Relaxed surfaces of NaInTe2 (R-3m)

Miller indices refer to the conventional cell with roughly a = 4.3 Å, c = 22.4 Å. A slab's termination, or an adsorbate's site, needn't be the most stable one. Unless it was free, the lattice is the bulk crystal's, which may come from another functional.

A (10-14) slab (5 In, 5 Na and 10 Te atoms), relaxed in r2SCAN+rVV10:
20
Lattice="4.2789 0 0 0 8.9801 0 0 0 27.4129" pbc="T T F"
Te 0 5.317 7.195
Na 2.139 2.844 7.491
Te 0 0.321 7.6
In 2.139 7.181 7.821
Na 0 4.911 10.436
In 0 0.462 10.572
Te 2.139 2.519 10.678
Te 2.139 7.307 10.659
Te 0 0.395 13.584
In 2.139 2.451 13.706
Na 2.139 6.941 13.706
Te 0 4.508 13.829
Te 2.139 2.383 16.735
In 0 4.441 16.841
Te 2.139 6.576 16.754
Na 0 8.972 16.977
In 2.139 6.701 19.592
Te 0 4.582 19.813
Na 2.139 2.059 19.922
Te 0 8.565 20.218

A (10-11) slab (8 In, 8 Na and 16 Te atoms), relaxed in r2SCAN+rVV10 with the first 14 atoms held:
32
Lattice="7.8952 0 0 2.319 8.2376 0 0 0 29.4454" pbc="T T F"
Te 3.899 3.348 11.949
Te 5.059 7.466 11.949
In 5.107 0.785 12.895
In 6.267 4.904 12.895
Te 7.474 2.341 13.84
Te 8.634 6.46 13.84
Na 2.319 3.792 14.723
Na 3.478 7.911 14.723
Te 3.899 1.125 15.605
Te 5.059 5.244 15.605
In 6.267 2.681 16.551
In 7.426 6.8 16.551
Te 7.474 0.118 17.497
Te 8.634 4.237 17.497
Na 2.621 8.098 7.704
Te 3.225 1.07 7.936
Te 3.826 5.241 8.084
In 5.81 6.866 9.265
In 5.008 2.905 9.377
Te 7.411 4.645 10.008
Te 6.574 0.604 10.221
Na 1.39 1.964 10.686
Na 2.299 5.968 10.878
Na 3.499 5.736 18.567
Na 2.088 1.502 18.759
Te 4.799 2.862 19.224
Te 6.282 7.059 19.438
In 6.366 0.561 20.068
In 7.883 4.837 20.18
Te 1.972 6.463 21.361
Te 8.149 2.396 21.509
Na 3.176 3.606 21.742

A (10-17) slab (12 In, 12 Na and 24 Te atoms), relaxed in r2SCAN+rVV10:
48
Lattice="8.5577 0 0 -2.1394 11.4452 0 0 0 29.3872" pbc="T T F"
Na 6.413 10.981 7.573
Te 0.034 8.948 8.193
Te 4.249 8.931 8.179
Te -0.02 5.023 8.855
Te 4.296 5.026 8.892
In 2.138 6.943 9.01
In 6.421 7.063 8.964
Na 2.16 2.875 9.875
Na 6.4 2.879 9.949
Te 4.285 0.512 10.493
Te -0.003 0.554 10.467
In 4.276 9.945 10.967
In 0.004 9.952 10.978
Te 2.139 7.905 11.678
Te 6.419 7.927 11.676
Na -0.011 5.561 12.105
Na 4.289 5.568 12.134
Te 2.125 3.333 13.006
Te 6.43 3.346 13.07
In 4.287 1.28 13.357
In -0.006 1.304 13.475
Te -0.012 10.729 13.862
Te 4.294 10.72 13.866
Na 2.134 8.402 14.693
Na 6.424 8.395 14.694
Te 0.012 6.068 15.525
Te 4.264 6.077 15.521
In 2.146 4.047 15.912
In 6.411 4.072 16.03
Te 4.267 2.005 16.317
Te 0.015 2.019 16.381
Na 0.011 11.236 17.282
Na 4.269 11.228 17.254
Te 2.139 8.869 17.711
Te 6.419 8.892 17.709
In -0.004 6.845 18.41
In 4.282 6.852 18.42
Te 2.142 4.798 18.92
Te 6.413 4.839 18.894
Na 4.297 2.473 19.438
Na -0.021 2.477 19.512
In 2.137 9.734 20.423
In 6.42 9.854 20.377
Te 2.159 0.328 20.532
Te 6.401 0.326 20.495
Te -0.034 7.848 21.194
Te 4.308 7.865 21.208
Na 2.145 5.816 21.814

A (11-26) slab (7 In, 7 Na and 14 Te atoms), relaxed in r2SCAN+rVV10 with the first 10 atoms held:
28
Lattice="7.4112 0 0 2.4704 8.6336 0 0 0 27.6332" pbc="T T F"
Na 6.176 1.211 11.958
In 7.411 5.528 11.958
Te 2.47 6.986 12.79
Te 1.235 3.01 12.985
Na 2.47 0.151 13.817
In 3.706 4.468 13.817
Te 6.176 5.926 14.649
Te 4.941 1.95 14.843
In 7.411 3.408 15.675
Na 8.646 7.724 15.675
Te 5.181 6.532 7.379
Na 6.227 3.63 8.204
In 7.43 7.476 8.671
Te 7.115 0.577 8.856
Te 8.83 5.079 9.294
In 3.772 6.71 9.952
Na 2.305 2.207 10.143
Te 4.972 4.144 11.092
Te 6.063 8.187 11.074
Te 2.439 4.792 16.541
Te 1.348 0.749 16.559
Na 5.106 6.729 17.49
In 3.639 2.225 17.681
Te 5.993 3.857 18.34
Te 7.707 8.359 18.777
In 7.393 1.46 18.962
Na 8.596 5.306 19.429
Te 2.23 2.404 20.254
